Relaxed structures: I41/amd WB(001) on Fm-3m Cu(111)

5 cells of WB(001) on 9 of Cu(111), with [1-10] along [1-21]; the film is strained by +2.9% and −1.0% in the plane and −0.5% along its normal. The learned potential PET-MAD placed the film on the substrate, for up to three pairs of terminations. DFT then relaxed up to 6 Å on each side of the interface, with the rest of the substrate held and the rest of the film rigid, and the same atoms of each slab alone.

The interface (30 B, 54 Cu and 30 W atoms), relaxed in r2SCAN+rVV10:
114
Lattice="0 4.3716 0 -11.3577 -2.1858 0 0 0 38.4" pbc="T T F"
Cu -10.095 -1.462 7.64
Cu -8.833 0.724 7.64
Cu -6.309 0.724 7.64
Cu -3.785 0.724 7.64
Cu -1.261 0.724 7.64
Cu -7.571 2.909 7.64
Cu -5.047 2.909 7.64
Cu -2.523 2.909 7.64
Cu 0.001 2.909 7.64
Cu -8.834 -0.734 9.667
Cu -6.31 -0.734 9.667
Cu -10.096 1.452 9.667
Cu -7.572 1.452 9.667
Cu -5.048 1.452 9.667
Cu -2.524 1.452 9.667
Cu 0 1.452 9.667
Cu -3.786 3.638 9.667
Cu -1.262 3.638 9.667
Cu -11.353 -2.184 11.7
Cu -10.091 0.002 11.7
Cu -7.567 0.002 11.7
Cu -5.043 0.002 11.7
Cu -2.519 0.002 11.7
Cu -8.829 2.188 11.7
Cu -6.305 2.188 11.7
Cu -3.781 2.188 11.7
Cu -1.257 2.188 11.7
Cu -10.091 -1.451 13.73
Cu -11.353 0.733 13.749
Cu -3.783 0.729 13.739
Cu -5.038 2.915 13.736
Cu -8.826 0.735 13.75
Cu -6.31 0.727 13.759
Cu -1.263 0.724 13.76
Cu -7.561 2.911 13.758
Cu -2.511 2.91 13.761
Cu -11.356 -0.732 15.776
Cu -8.825 -0.725 15.778
Cu -6.271 -0.74 15.801
Cu -3.762 -0.717 15.779
Cu -2.545 1.447 15.813
Cu -10.085 1.492 15.777
Cu -7.572 1.469 15.828
Cu -5.053 1.472 15.779
Cu -1.234 3.644 15.827
Cu -10.105 0.042 17.756
Cu -7.51 -0.033 17.783
Cu -4.951 0.061 17.831
Cu -1.321 2.147 17.808
Cu -11.303 -2.164 17.94
Cu -2.426 -0.032 17.898
Cu -8.845 2.2 17.939
Cu -6.375 2.166 17.926
Cu -3.876 2.247 17.856
B -7.757 -1.101 19.578
B -10.033 1.121 19.569
B -5.486 1.112 19.594
B -0.95 1.088 19.59
B -3.219 3.293 19.592
W -10.033 -1.07 20.145
W -7.756 1.092 20.149
W -3.219 1.106 20.146
W -5.484 3.295 20.152
W -0.954 3.281 20.154
W -7.763 -1.084 21.922
W -10.03 1.107 21.919
W -5.488 1.106 21.928
W -0.949 1.101 21.927
W -3.217 3.291 21.927
B -10.033 -1.077 22.606
B -7.761 1.099 22.608
B -3.218 1.105 22.61
B -5.49 3.292 22.608
B -0.946 3.286 22.608
B -8.897 0.011 23.653
B -4.35 0.011 23.656
B -11.165 2.196 23.652
B -6.628 2.198 23.654
B -2.085 2.197 23.656
W -11.168 0.011 24.344
W -6.624 0.011 24.345
W -2.077 0.01 24.348
W -8.898 2.197 24.347
W -4.358 2.197 24.348
W -8.896 0.011 26.108
W -4.353 0.011 26.108
W -11.168 2.197 26.108
W -6.625 2.197 26.108
W -2.082 2.197 26.108
B -11.17 0.012 26.796
B -6.627 0.012 26.796
B -2.084 0.012 26.796
B -8.899 2.197 26.796
B -4.356 2.197 26.796
B -10.036 -1.081 27.882
B -7.764 1.104 27.882
B -3.221 1.104 27.882
B -5.492 3.29 27.882
B -0.949 3.29 27.882
W -7.76 -1.083 28.509
W -10.032 1.103 28.509
W -5.489 1.103 28.509
W -0.945 1.103 28.509
W -3.217 3.289 28.509
W -10.036 -1.083 30.318
W -7.765 1.102 30.318
W -3.222 1.102 30.318
W -5.493 3.288 30.318
W -0.95 3.288 30.318
B -7.765 -1.083 30.803
B -10.036 1.103 30.803
B -5.493 1.103 30.803
B -0.95 1.103 30.803
B -3.221 3.288 30.803

The strained slab of I41/amd WB(001) alone (30 B and 30 W atoms), relaxed in r2SCAN+rVV10:
60
Lattice="0 4.3716 0 -11.3577 -2.1858 0 0 0 25.6" pbc="T T F"
B -7.761 -1.083 7.235
B -10.033 1.103 7.235
B -5.489 1.103 7.235
B -0.946 1.103 7.235
B -3.218 3.289 7.235
W -10.033 -1.083 7.694
W -7.761 1.103 7.694
W -3.218 1.103 7.694
W -5.489 3.289 7.694
W -0.946 3.289 7.694
W -7.761 -1.083 9.51
W -10.033 1.103 9.51
W -5.49 1.103 9.51
W -0.947 1.103 9.51
W -3.218 3.289 9.51
B -10.033 -1.083 10.167
B -7.761 1.103 10.167
B -3.218 1.103 10.167
B -5.489 3.289 10.167
B -0.946 3.289 10.167
B -8.897 0.01 11.231
B -4.354 0.01 11.231
B -11.168 2.196 11.231
B -6.625 2.196 11.231
B -2.082 2.196 11.231
W -11.168 0.01 11.913
W -6.625 0.01 11.913
W -2.082 0.01 11.913
W -8.897 2.196 11.913
W -4.354 2.196 11.913
W -8.896 0.01 13.68
W -4.353 0.01 13.68
W -11.168 2.196 13.68
W -6.625 2.196 13.68
W -2.082 2.196 13.68
B -11.171 0.011 14.368
B -6.628 0.011 14.368
B -2.084 0.011 14.368
B -8.899 2.196 14.368
B -4.356 2.196 14.368
B -10.036 -1.083 15.453
B -7.764 1.103 15.453
B -3.221 1.103 15.453
B -5.492 3.289 15.453
B -0.949 3.289 15.453
W -7.76 -1.084 16.081
W -10.032 1.102 16.081
W -5.489 1.102 16.081
W -0.946 1.102 16.081
W -3.217 3.288 16.081
W -10.036 -1.084 17.89
W -7.765 1.101 17.89
W -3.222 1.101 17.89
W -5.493 3.287 17.89
W -0.95 3.287 17.89
B -7.765 -1.084 18.375
B -10.036 1.101 18.375
B -5.493 1.101 18.375
B -0.95 1.101 18.375
B -3.222 3.287 18.375
